Relaxed structures from a DFT study of interstitial H in amorphous In-Zn oxide (In:Zn = 2:1)

They can include metastable forms and reference structures, such as a clean host or a free molecule. Learned potentials proposed many of the starting structures, and made any amorphous part.

A periodic cell (HIn48O96Zn24, charge +1), relaxed in r2SCAN:
169
Lattice="13.0123 0 0 0 13.0123 0 0 0 13.0123" pbc="T T T"
Zn 5.707 5.491 0.545
O 3.688 1.328 0.596
O 10.822 6.518 0.607
In 2.654 12.342 0.707
In 4.219 9.429 0.829
In 9.152 2.749 0.898
O 2.755 7.944 0.885
O 7.776 11.083 0.917
O 0.946 5.586 1.03
O 7.272 6.477 1.117
Zn 9.718 10.902 1.149
Zn 7.378 0.026 1.29
O 0.262 12.128 1.35
O 0.887 2.309 1.417
Zn 1.214 9.242 1.359
In 12.155 1.011 1.557
O 11.148 2.888 1.644
O 4.02 5.568 1.593
In 7.471 8.806 1.597
O 2.729 10.542 1.825
In 12.944 4.089 2.147
O 10.469 12.613 2.124
O 10.871 9.744 2.237
O 5.61 2.929 2.302
O 5.678 12.561 2.27
O 8.215 1.368 2.379
In 11.198 7.46 2.378
O 8.635 4.029 2.517
O 0.394 7.902 2.532
O 5.458 9.094 2.527
In 2.284 6.717 2.593
In 4.537 1.187 2.651
O 2.699 0.119 2.761
O 8.961 7.785 2.84
In 12.079 11.419 2.943
In 7.995 5.924 3.085
Zn 5.963 10.974 3.206
Zn 7.263 2.75 3.337
In 4.463 4.36 3.304
O 11.501 5.359 3.283
Zn 10.424 3.722 3.395
Zn 9.436 0.506 3.622
O 7.719 10.174 3.608
O 12.611 0.562 3.721
In 1.537 1.501 3.917
In 2.686 11.374 3.871
O 0.473 3.292 3.993
O 2.707 5.265 4.03
O 6.141 5.495 3.972
O 0.787 10.534 3.953
In 9.735 9.468 4.075
O 3.648 2.401 4.224
Zn 4.588 8.68 4.245
O 2.721 7.962 4.319
O 11.274 8.035 4.451
O 10.157 2.213 4.597
In 0.489 8.365 4.587
O 4.457 10.646 4.66
O 11.18 11.023 4.811
O 8.866 5.612 5.02
O 8.548 12.565 5.131
O 7.037 2.623 5.232
Zn 1.009 4.63 5.159
Zn 11.836 1.519 5.364
Zn 7.484 10.796 5.423
O 1.818 12.915 5.412
In 11.014 6.203 5.471
O 0.172 6.462 5.59
O 5.464 0.182 5.83
In 3.382 6.369 5.808
O 5.205 7.545 5.79
In 0.077 11.525 5.769
In 4.91 2.333 5.974
In 9.003 3.617 5.973
In 6.59 5.776 6.015
O 9.065 9.771 6.036
O 4.735 4.596 6.345
O 10.957 4.348 6.392
O 0.519 9.416 6.354
In 7.431 0.777 6.497
Zn 4.868 11.521 6.472
In 9.991 11.732 6.509
O 0.209 2.248 6.627
O 2.021 5.001 6.719
O 11.716 12.937 6.734
O 6.589 10.47 7.11
In 1.568 0.758 7.407
O 8.849 2.125 7.382
O 7.707 4.673 7.374
Zn 0.912 6.513 7.447
O 10.841 7.398 7.431
O 2.697 7.592 7.497
Zn 12.081 8.932 7.529
O 3.253 2.057 7.551
O 7.426 7.425 7.557
In 5.575 8.653 7.569
Zn 3.282 4.023 7.734
In 9.175 8.62 7.706
O 4.06 10.268 7.742
O 1.026 11.584 7.689
O 5.975 1.931 7.786
In 12.119 3.509 7.836
In 2.035 9.665 7.823
O 8.547 12.517 7.925
O 10.998 10.446 7.963
Zn 7.261 3.114 8.53
O 0.045 5.183 8.678
O 0.305 8.033 8.806
In 12.136 12.007 8.768
Zn 9.5 1.294 8.943
In 4.537 1.121 9.068
In 7.875 5.969 9.083
In 7.438 11.164 9.062
O 0.408 0.713 9.202
O 5.142 7.466 9.225
O 3.11 12.604 9.246
O 3.142 4.993 9.42
O 11.033 2.881 9.529
O 9.854 5.597 9.541
In 11.617 6.662 9.456
In 3.128 7.189 9.545
O 8.701 9.479 9.506
O 5.802 12.508 9.622
O 10.711 0.143 9.924
O 6.588 4.487 9.866
O 2.597 9.363 9.924
In 4.167 10.93 9.962
O 8.009 2.051 10.117
O 5.993 9.926 10.32
Zn 1.586 12.581 10.332
O 0.146 11.127 10.427
In 1.184 4.738 10.489
In 12.223 1.597 10.667
Zn 6.99 0.616 10.816
O 4.547 2.249 10.783
Zn 10.49 4.282 10.81
In 4.688 4.365 10.809
O 11.5 8.265 10.822
In 0.575 8.93 10.783
O 7.845 6.919 10.974
O 8.054 11.849 11.033
O 0.75 2.827 11.137
O 1.695 6.837 11.102
In 6.053 7.888 11.087
O 12.195 5.303 11.18
Zn 7.601 3.557 11.336
In 9.805 9.34 11.267
O 4.74 6.352 11.834
In 9.756 12.864 11.792
O 2.817 4.193 12.045
O 1.55 0.118 12.162
In 6.519 10.957 12.21
O 9.178 4.269 12.299
O 10.588 11.005 12.345
O 4.237 11.15 12.402
In 12.675 11.585 12.443
O 11.681 0.632 12.461
O 6.041 0.257 12.561
O 6.065 3.837 12.551
H 5.138 12.895 12.576
O 8.521 1.165 12.75
Zn 5.192 2.16 12.72
In 2.039 2.289 12.663
In 8.91 6.461 12.74
O 0.529 9.686 12.7
In 2.837 6.12 12.824
Zn 12.468 6.068 12.856
O 6.036 8.971 12.909
O 8.89 8.616 12.967

A periodic cell (HIn48O96Zn24, charge +1), relaxed in HSE06:
169
Lattice="13.0123 0 0 0 13.0123 0 0 0 13.0123" pbc="T T T"
Zn 5.704 5.466 0.545
O 3.678 1.348 0.586
O 10.807 6.555 0.61
In 2.73 12.341 0.681
In 4.228 9.423 0.85
In 9.159 2.748 0.898
O 2.77 7.936 0.892
O 7.759 11.063 0.929
O 0.941 5.581 1.045
O 7.272 6.464 1.123
Zn 9.714 10.927 1.163
Zn 7.371 0.039 1.274
Zn 1.221 9.237 1.34
O 0.858 2.308 1.397
O 0.209 12.113 1.36
In 12.142 0.999 1.546
O 11.145 2.877 1.642
O 4.013 5.565 1.601
In 7.469 8.789 1.585
O 2.726 10.55 1.807
In 12.94 4.075 2.147
O 10.457 12.618 2.14
O 5.596 2.953 2.33
O 10.848 9.748 2.26
O 5.677 12.593 2.284
O 8.211 1.38 2.369
In 11.191 7.464 2.387
O 8.628 4.039 2.493
O 0.393 7.91 2.538
O 5.473 9.101 2.529
In 4.532 1.212 2.631
In 2.275 6.716 2.59
O 2.704 0.122 2.74
O 8.936 7.79 2.844
In 12.057 11.426 2.96
In 7.995 5.923 3.091
Zn 5.98 10.986 3.19
Zn 7.263 2.76 3.335
In 4.461 4.372 3.319
O 11.522 5.356 3.263
Zn 10.405 3.744 3.381
Zn 9.424 0.531 3.628
O 7.718 10.187 3.644
O 12.601 0.582 3.704
In 2.669 11.381 3.839
In 1.532 1.485 3.889
O 0.517 3.289 3.974
O 2.719 5.282 4.03
O 6.153 5.493 3.984
O 0.783 10.545 3.962
In 9.724 9.467 4.084
O 3.655 2.383 4.225
Zn 4.576 8.69 4.249
O 2.715 7.953 4.315
O 11.26 8.025 4.445
O 10.153 2.244 4.606
In 0.483 8.368 4.585
O 4.428 10.656 4.637
O 11.19 11.015 4.823
O 8.912 5.579 4.987
Zn 1.013 4.636 5.148
O 7.033 2.616 5.236
O 8.574 12.582 5.158
Zn 11.837 1.527 5.356
O 1.789 12.935 5.397
In 11.012 6.203 5.472
Zn 7.515 10.812 5.456
O 0.161 6.468 5.585
In 3.361 6.376 5.811
O 5.19 7.527 5.807
In 0.084 11.514 5.776
O 5.494 0.164 5.854
In 4.909 2.3 5.961
In 9.005 3.621 5.98
In 6.539 5.737 6.023
O 9.093 9.771 6.054
O 4.712 4.578 6.328
O 10.941 4.373 6.425
O 0.526 9.409 6.353
Zn 4.88 11.491 6.449
In 7.44 0.784 6.507
In 10.013 11.738 6.518
O 0.17 2.281 6.652
O 2.016 5.007 6.714
O 11.741 12.935 6.724
O 6.598 10.438 7.131
In 1.522 0.789 7.375
O 8.831 2.14 7.392
O 7.698 4.688 7.359
Zn 0.898 6.509 7.445
O 10.831 7.412 7.44
O 3.236 2.028 7.545
O 2.678 7.587 7.502
Zn 12.076 8.939 7.53
O 7.424 7.42 7.59
In 5.584 8.632 7.572
Zn 3.266 4.006 7.724
In 9.161 8.61 7.709
O 4.063 10.241 7.725
O 1.048 11.589 7.678
O 5.952 1.934 7.776
In 2.037 9.663 7.817
In 12.097 3.541 7.857
O 8.553 12.511 7.919
O 11.032 10.479 7.96
Zn 7.236 3.113 8.525
O 0.043 5.191 8.698
O 0.296 8.039 8.816
In 12.158 12.016 8.768
In 4.532 1.097 9.049
Zn 9.493 1.315 8.956
In 7.89 5.957 9.086
In 7.463 11.16 9.064
O 0.427 0.706 9.201
O 5.11 7.503 9.244
O 3.147 12.57 9.308
O 3.138 4.988 9.418
O 11.048 2.889 9.548
O 9.865 5.615 9.549
In 11.623 6.674 9.468
In 3.11 7.185 9.538
O 8.739 9.494 9.504
O 5.825 12.496 9.581
O 10.722 0.153 9.913
O 6.585 4.494 9.854
O 2.592 9.37 9.908
In 4.204 10.897 9.902
O 7.993 2.049 10.119
O 6.003 9.922 10.34
Zn 1.595 12.572 10.343
O 0.14 11.138 10.436
In 1.187 4.741 10.503
In 12.235 1.591 10.656
O 4.551 2.26 10.73
Zn 6.995 0.589 10.798
Zn 10.504 4.302 10.823
In 4.682 4.366 10.798
O 11.504 8.277 10.818
In 0.573 8.949 10.768
O 7.823 6.894 10.976
O 8.057 11.84 11.043
O 0.753 2.823 11.128
O 1.716 6.832 11.105
In 6.044 7.867 11.095
O 12.21 5.319 11.194
Zn 7.593 3.562 11.333
In 9.82 9.342 11.277
O 4.737 6.333 11.835
In 9.773 12.861 11.772
O 2.807 4.187 12.048
O 1.568 0.099 12.186
In 6.536 10.925 12.216
O 9.171 4.274 12.302
O 11.699 0.623 12.441
O 10.584 11.009 12.351
O 6.044 3.822 12.53
O 4.293 11.162 12.473
In 12.681 11.579 12.454
O 6.06 0.273 12.558
H 5.188 12.853 12.592
Zn 5.166 2.138 12.651
In 2.013 2.287 12.67
In 8.895 6.459 12.743
O 0.521 9.675 12.684
O 8.573 1.16 12.751
In 2.845 6.109 12.829
Zn 12.458 6.086 12.875
O 8.863 8.607 12.939
O 6.024 8.947 12.909

A periodic cell (HIn48O96Zn24, charge +1), relaxed in r2SCAN:
169
Lattice="13.0123 0 0 0 13.0123 0 0 0 13.0123" pbc="T T T"
H 3.526 4.1 0.394
O 3.738 1.355 0.592
O 10.779 6.515 0.635
In 2.974 12.327 0.651
In 9.198 2.793 0.916
In 4.24 9.381 0.877
O 7.765 11.089 0.939
Zn 5.854 4.861 0.973
O 0.927 5.598 1.009
O 2.759 7.934 0.974
O 7.216 6.246 1.133
Zn 7.305 0.076 1.213
Zn 9.709 10.999 1.177
Zn 1.23 9.304 1.408
O 0.203 12.118 1.408
O 0.908 2.293 1.492
In 12.142 1.005 1.575
O 3.979 5.421 1.601
In 7.48 8.935 1.614
O 11.185 2.91 1.665
O 2.765 10.563 1.836
In 12.953 4.108 2.167
O 10.438 12.656 2.156
O 8.161 1.386 2.323
O 5.635 3.163 2.333
O 10.826 9.779 2.261
O 5.617 12.612 2.274
In 11.178 7.513 2.365
O 0.376 7.934 2.544
In 4.577 1.321 2.591
O 8.664 4.036 2.561
In 2.222 6.708 2.634
O 5.471 9.135 2.576
O 2.752 0.167 2.73
O 8.908 7.833 2.827
In 12.05 11.435 2.985
In 7.999 5.955 3.1
Zn 5.936 11.042 3.247
Zn 7.287 2.773 3.346
O 11.512 5.388 3.296
Zn 10.456 3.745 3.432
In 4.426 4.428 3.528
Zn 9.38 0.545 3.613
O 7.706 10.251 3.636
O 12.591 0.582 3.736
In 1.523 1.51 3.829
In 2.686 11.438 3.851
O 0.475 3.308 4.015
O 6.131 5.587 3.999
O 0.798 10.554 3.971
O 2.624 5.302 4.099
In 9.706 9.5 4.091
O 3.686 2.431 4.211
O 2.691 7.977 4.348
Zn 4.552 8.712 4.267
O 11.25 8.063 4.442
O 10.131 2.221 4.593
In 0.471 8.4 4.605
O 4.433 10.678 4.679
O 11.196 11.023 4.855
O 8.851 5.657 5.032
O 7.02 2.621 5.23
Zn 0.961 4.62 5.237
O 8.562 12.601 5.156
Zn 11.826 1.536 5.36
O 1.804 12.967 5.394
In 11.003 6.234 5.458
Zn 7.477 10.851 5.454
O 0.16 6.493 5.616
O 5.136 7.573 5.816
In 0.106 11.54 5.79
O 5.474 0.172 5.873
In 3.311 6.415 5.882
In 4.897 2.308 5.994
In 8.953 3.65 5.959
In 6.555 5.833 6.031
O 9.061 9.815 6.053
O 10.921 4.361 6.329
O 4.677 4.6 6.289
O 0.526 9.427 6.39
In 7.441 0.792 6.526
Zn 4.84 11.518 6.501
In 10.014 11.766 6.532
O 0.17 2.309 6.647
O 1.974 5.01 6.8
O 11.753 12.967 6.752
O 6.581 10.492 7.132
In 1.532 0.812 7.382
O 8.877 2.155 7.379
O 7.641 4.679 7.371
O 10.825 7.436 7.407
O 3.258 2.04 7.544
Zn 0.866 6.57 7.486
O 7.405 7.417 7.493
Zn 12.049 8.986 7.54
O 2.679 7.556 7.621
In 5.566 8.678 7.574
In 9.134 8.607 7.677
O 1.054 11.614 7.709
O 5.98 1.942 7.793
In 12.014 3.539 7.816
Zn 3.231 3.998 7.78
O 4.039 10.253 7.767
In 2.02 9.637 7.892
O 11.001 10.504 8.002
O 8.565 12.537 7.95
Zn 7.273 3.119 8.534
O 12.907 5.253 8.633
O 0.245 8.074 8.832
In 12.181 12.038 8.795
Zn 9.508 1.272 8.932
In 4.571 1.064 9.056
In 7.767 5.994 9.088
In 7.46 11.153 9.083
O 0.48 0.766 9.249
O 5.222 7.448 9.191
O 3.16 12.552 9.297
O 3.039 4.892 9.544
O 9.768 5.593 9.462
In 11.484 6.738 9.455
O 8.664 9.42 9.488
O 11.052 2.921 9.563
In 3.217 7.131 9.678
O 5.875 12.513 9.657
O 10.774 0.191 9.919
O 6.563 4.451 9.893
O 2.598 9.294 9.982
In 4.161 10.879 10.005
O 8.023 2.042 10.072
In 0.993 4.823 10.386
O 5.993 9.933 10.357
Zn 1.625 12.585 10.356
O 0.184 11.142 10.454
In 12.275 1.67 10.679
O 4.313 2.252 10.709
Zn 10.39 4.318 10.783
O 11.421 8.326 10.826
In 0.523 8.931 10.797
Zn 7.152 0.561 10.864
In 4.701 4.332 10.857
O 7.773 6.876 10.999
O 1.592 6.766 11.148
In 6.03 7.907 11.125
O 8.188 11.731 11.053
O 0.796 2.96 11.237
O 12.072 5.357 11.169
In 9.725 9.423 11.297
Zn 7.612 3.487 11.353
O 4.452 6.454 11.541
In 9.857 12.861 11.791
O 1.634 0.053 12.221
In 6.441 11.069 12.226
O 9.141 4.296 12.305
O 11.803 0.651 12.449
Zn 5.202 1.794 12.408
O 4.177 11.025 12.385
O 10.644 11.014 12.401
O 6.23 0.173 12.535
O 6.007 3.616 12.501
O 3.08 4.049 12.527
In 12.754 11.577 12.491
O 8.726 1.283 12.654
In 1.993 2.154 12.709
O 0.522 9.635 12.727
In 2.806 6.199 12.835
In 8.834 6.451 12.779
Zn 12.418 6.087 12.857
O 6.047 8.988 12.939
O 8.846 8.588 12.973

A periodic cell (HIn48O96Zn24, charge +1), relaxed in HSE06:
169
Lattice="13.0123 0 0 0 13.0123 0 0 0 13.0123" pbc="T T T"
H 3.52 4.087 0.383
O 3.729 1.361 0.589
O 10.77 6.548 0.641
In 3.022 12.329 0.629
In 9.195 2.786 0.915
In 4.244 9.378 0.884
O 7.751 11.072 0.942
Zn 5.852 4.863 0.961
O 0.925 5.591 1.032
O 2.773 7.924 0.98
O 7.222 6.243 1.142
Zn 7.302 0.091 1.196
Zn 9.706 11.011 1.18
Zn 1.235 9.298 1.385
O 0.143 12.105 1.412
O 0.872 2.283 1.476
In 12.113 0.994 1.563
O 3.976 5.412 1.594
In 7.476 8.929 1.6
O 11.175 2.902 1.66
O 2.764 10.576 1.814
In 12.944 4.092 2.168
O 10.424 12.656 2.172
O 8.153 1.396 2.324
O 5.625 3.161 2.329
O 10.805 9.782 2.281
O 5.609 12.63 2.273
In 11.172 7.517 2.374
O 8.65 4.047 2.534
In 4.568 1.328 2.585
In 2.211 6.709 2.633
O 0.376 7.944 2.55
O 5.474 9.14 2.571
O 2.747 0.173 2.723
O 8.88 7.838 2.83
In 12.025 11.443 3.003
In 7.991 5.956 3.11
Zn 5.945 11.049 3.231
Zn 7.281 2.786 3.345
O 11.532 5.379 3.284
Zn 10.428 3.767 3.415
In 4.428 4.424 3.515
Zn 9.366 0.563 3.621
O 12.57 0.6 3.719
O 7.703 10.259 3.662
In 1.501 1.489 3.808
In 2.669 11.441 3.822
O 0.533 3.311 3.993
O 6.141 5.559 4.023
O 0.793 10.567 3.979
O 2.656 5.323 4.095
In 9.692 9.493 4.097
O 3.718 2.43 4.213
O 2.681 7.973 4.346
Zn 4.538 8.723 4.268
O 11.237 8.051 4.435
O 10.125 2.253 4.602
In 0.467 8.403 4.605
O 4.405 10.691 4.659
O 11.205 11.01 4.867
O 8.895 5.624 4.999
O 7.02 2.615 5.233
Zn 0.977 4.633 5.22
O 8.584 12.609 5.18
Zn 11.817 1.539 5.359
O 1.773 12.986 5.383
In 11.006 6.229 5.457
Zn 7.505 10.859 5.481
O 0.153 6.5 5.611
O 5.128 7.563 5.825
In 0.111 11.529 5.8
O 5.5 0.159 5.891
In 3.304 6.42 5.884
In 4.905 2.285 5.988
In 8.959 3.651 5.969
In 6.512 5.798 6.055
O 9.084 9.805 6.066
O 4.67 4.598 6.312
O 10.909 4.385 6.369
O 0.534 9.421 6.39
In 7.448 0.794 6.531
Zn 4.85 11.496 6.485
In 10.032 11.762 6.54
O 0.138 2.331 6.664
O 11.77 12.963 6.739
O 1.979 5.015 6.789
O 6.589 10.458 7.145
In 1.498 0.84 7.354
O 8.861 2.159 7.384
O 7.65 4.687 7.365
O 10.814 7.447 7.419
O 3.247 2.017 7.536
Zn 0.864 6.564 7.484
O 7.393 7.399 7.524
Zn 12.044 8.988 7.54
O 2.669 7.551 7.626
In 5.562 8.664 7.574
In 9.112 8.589 7.677
O 1.073 11.619 7.701
O 5.963 1.942 7.787
In 12.009 3.567 7.835
Zn 3.228 3.99 7.773
O 4.04 10.238 7.76
In 2.028 9.634 7.885
O 8.568 12.526 7.942
O 11.04 10.535 7.995
Zn 7.257 3.113 8.532
O 12.921 5.257 8.656
O 0.239 8.079 8.841
In 12.202 12.051 8.79
Zn 9.492 1.269 8.935
In 4.567 1.044 9.043
In 7.794 5.978 9.098
In 7.473 11.148 9.083
O 0.494 0.763 9.243
O 5.185 7.5 9.215
O 3.192 12.527 9.361
O 3.041 4.889 9.543
O 9.786 5.619 9.488
In 11.502 6.748 9.464
O 8.701 9.438 9.48
O 11.082 2.936 9.581
O 5.891 12.505 9.614
In 3.202 7.127 9.681
O 10.786 0.202 9.905
O 6.566 4.46 9.88
O 2.588 9.298 9.97
In 4.183 10.849 9.989
O 8.02 2.041 10.083
In 1.003 4.82 10.404
O 6.007 9.938 10.38
Zn 1.629 12.586 10.366
O 0.174 11.158 10.462
In 12.289 1.665 10.668
O 4.36 2.259 10.671
Zn 7.139 0.543 10.839
In 4.705 4.331 10.842
Zn 10.416 4.336 10.801
O 11.428 8.338 10.819
In 0.518 8.96 10.78
O 7.757 6.862 11.003
O 8.186 11.741 11.048
In 6.027 7.901 11.132
O 0.807 2.95 11.229
O 12.096 5.373 11.185
O 1.617 6.748 11.157
Zn 7.607 3.497 11.349
In 9.736 9.415 11.301
O 4.459 6.437 11.542
In 9.864 12.863 11.763
O 1.646 0.045 12.243
In 6.449 11.068 12.231
O 9.14 4.296 12.309
O 11.809 0.646 12.429
Zn 5.187 1.8 12.395
O 4.203 11.013 12.405
O 10.63 11.02 12.395
O 6.224 0.175 12.519
O 5.998 3.625 12.485
O 3.069 4.035 12.526
In 12.745 11.573 12.496
O 8.755 1.256 12.68
In 1.969 2.146 12.726
O 0.516 9.636 12.71
In 2.825 6.189 12.841
In 8.823 6.449 12.786
Zn 12.416 6.103 12.877
O 6.037 8.974 12.941
O 8.831 8.58 12.951

A periodic cell (HIn48O96Zn24, charge +1), relaxed in r2SCAN:
169
Lattice="13.0123 0 0 0 13.0123 0 0 0 13.0123" pbc="T T T"
O 8.93 8.673 0.008
Zn 5.787 5.418 0.501
O 10.878 6.519 0.601
O 3.667 1.342 0.655
In 2.712 12.362 0.704
In 4.208 9.416 0.823
In 9.255 2.852 0.857
O 2.738 7.965 0.865
O 0.973 5.618 1.039
O 7.343 6.461 1.032
O 7.717 11.091 1.014
O 0.823 2.375 1.163
Zn 9.68 10.853 1.151
Zn 7.199 0.018 1.395
Zn 1.23 9.291 1.379
O 0.284 12.111 1.351
In 12.228 1.015 1.531
O 4.125 5.672 1.589
In 7.451 8.807 1.61
O 11.188 2.876 1.714
O 2.744 10.561 1.851
In 13.01 4.079 2.123
O 10.492 12.605 2.092
O 8.282 1.365 2.196
O 10.911 9.756 2.241
In 11.275 7.489 2.35
O 0.431 7.916 2.545
O 5.429 9.207 2.546
O 8.682 3.982 2.56
In 2.305 6.753 2.575
O 5.692 12.781 2.641
In 4.369 1.353 2.697
O 5.552 3.062 2.651
O 2.612 0.135 2.805
O 9.058 7.807 2.783
In 12.098 11.429 2.949
In 8.192 5.936 2.981
Zn 5.999 11.03 3.198
Zn 7.328 2.653 3.272
O 11.516 5.329 3.308
In 4.72 4.776 3.427
Zn 9.434 0.479 3.536
Zn 10.497 3.654 3.464
O 7.714 10.094 3.618
O 12.594 0.555 3.733
O 6.324 6.116 3.8
In 2.694 11.371 3.883
O 0.561 3.281 3.957
O 2.737 5.324 3.993
O 0.793 10.514 3.978
In 1.505 1.432 4.146
In 9.774 9.427 4.066
O 2.777 8.006 4.326
Zn 4.632 8.777 4.289
O 3.521 2.176 4.494
O 11.339 7.998 4.458
O 10.082 2.153 4.64
In 0.546 8.307 4.599
O 4.489 10.782 4.76
O 11.176 10.989 4.804
O 8.904 5.614 5.023
Zn 1.194 4.582 5.135
O 8.518 12.504 5.055
O 7.074 2.479 5.2
Zn 11.743 1.407 5.384
In 11.101 6.143 5.449
Zn 7.442 10.633 5.425
O 1.773 12.798 5.544
O 0.276 6.37 5.617
O 4.961 4.768 5.654
In 5.044 2.584 5.835
In 3.45 6.422 5.811
In 0.047 11.38 5.825
In 6.78 6.074 5.873
O 5.216 7.689 5.854
In 8.952 3.649 6.031
O 9.062 9.71 6.017
In 7.504 0.694 6.44
O 10.933 4.296 6.401
O 0.576 9.319 6.369
In 9.97 11.67 6.465
O 0.153 2.161 6.587
Zn 4.856 11.586 6.591
O 5.396 0.445 6.689
O 2.262 4.893 6.718
O 11.7 12.855 6.755
O 6.579 10.542 7.127
O 7.548 4.73 7.315
O 8.607 2.177 7.436
O 10.871 7.344 7.407
In 1.334 0.585 7.478
Zn 1.023 6.402 7.466
O 7.482 7.487 7.544
Zn 12.143 8.836 7.534
O 2.717 7.533 7.552
In 9.264 8.64 7.743
In 5.607 8.716 7.654
In 12.13 3.468 7.825
O 4.051 10.25 7.81
O 0.904 11.44 7.787
O 5.034 2.871 7.926
Zn 3.325 3.915 7.929
In 2.044 9.605 7.89
O 10.982 10.331 7.904
O 8.584 12.502 7.89
O 2.506 2.116 8.425
Zn 6.943 3.212 8.475
O 0.081 5.132 8.649
O 0.32 7.968 8.847
In 11.971 11.893 8.865
In 4.499 1.086 9.015
Zn 9.354 1.332 8.992
In 7.859 5.984 9.075
In 7.428 11.227 9.107
O 3.073 12.535 9.238
O 0.249 0.536 9.27
H 2.015 2.198 9.277
O 5.198 7.484 9.267
O 9.85 5.541 9.449
In 11.616 6.61 9.429
O 11 2.86 9.506
O 3.172 5.042 9.505
O 8.715 9.571 9.476
In 3.184 7.191 9.627
O 5.789 12.563 9.643
O 10.594 0.155 9.927
O 7.684 2.03 9.903
O 6.618 4.549 9.971
O 2.586 9.321 9.988
In 4.14 10.917 10.033
Zn 1.534 12.452 10.329
O 5.994 9.977 10.352
In 1.204 4.745 10.504
O 0.077 11.026 10.472
In 12.183 1.601 10.677
O 4.374 2.174 10.815
O 0.93 2.701 10.796
Zn 10.443 4.272 10.781
O 11.422 8.217 10.791
In 0.534 8.855 10.83
Zn 6.981 0.616 10.925
In 4.703 4.29 10.874
O 7.965 7.096 10.894
In 6.103 7.926 11.127
O 8.059 11.851 11.085
O 12.205 5.231 11.172
O 1.68 6.831 11.156
In 9.75 9.353 11.258
Zn 7.636 3.417 11.365
O 4.786 6.339 11.836
In 9.741 12.889 11.85
O 1.588 0.075 12.135
O 2.779 4.203 12.064
O 8.829 1.648 12.294
O 9.166 4.395 12.266
In 6.41 11.107 12.28
O 11.726 0.598 12.449
O 10.554 11.013 12.355
O 4.144 11.086 12.404
In 2.096 2.236 12.511
In 12.65 11.534 12.478
Zn 5.214 1.878 12.61
O 6.037 3.679 12.581
O 6.258 0.235 12.689
In 8.975 6.533 12.681
In 2.886 6.118 12.844
Zn 12.513 6.064 12.827
O 0.402 9.592 12.754
O 6.052 9.018 12.929
